Relaxed surfaces of CdZnNa2Br4 (I-42m)

Miller indices refer to the conventional cell with roughly a = 7.5 Å, c = 10.2 Å. A slab's termination, or an adsorbate's site, needn't be the most stable one. Unless it was free, the lattice is the bulk crystal's, which may come from another functional.

A (101) slab (12 Br, 3 Cd, 6 Na and 3 Zn atoms), relaxed in r2SCAN with the first 11 atoms held:
24
Lattice="7.2431 0 0 3.2444 6.4758 0 0 0 31.8938" pbc="T T F"
Na 7.62 4.705 11.9
Br 3.022 3.669 12.511
Zn 0.754 0.466 13.397
Br 7.362 6.349 14.283
Na 4.376 2.702 14.893
Br 7.021 2.533 16.084
Cd 7.997 4.938 16.39
Br 3.342 4.733 16.696
Na 1.131 0.699 17.887
Br 7.021 6.138 18.497
Zn 4.753 2.935 19.383
Zn 4.964 1.926 7.356
Br 2.429 4.295 8.796
Br 3.069 0.002 10.055
Cd 3.766 2.533 10.138
Na 3.527 6.348 10.348
Br 6.32 2.403 10.83
Br 1.412 2.771 19.779
Na 7.592 5.198 21.166
Br 3.164 5.704 21.423
Cd 1.015 1.497 22.047
Na 4.402 3.344 22.456
Br 3.346 0.812 23.007
Br 7.058 3.35 23.41
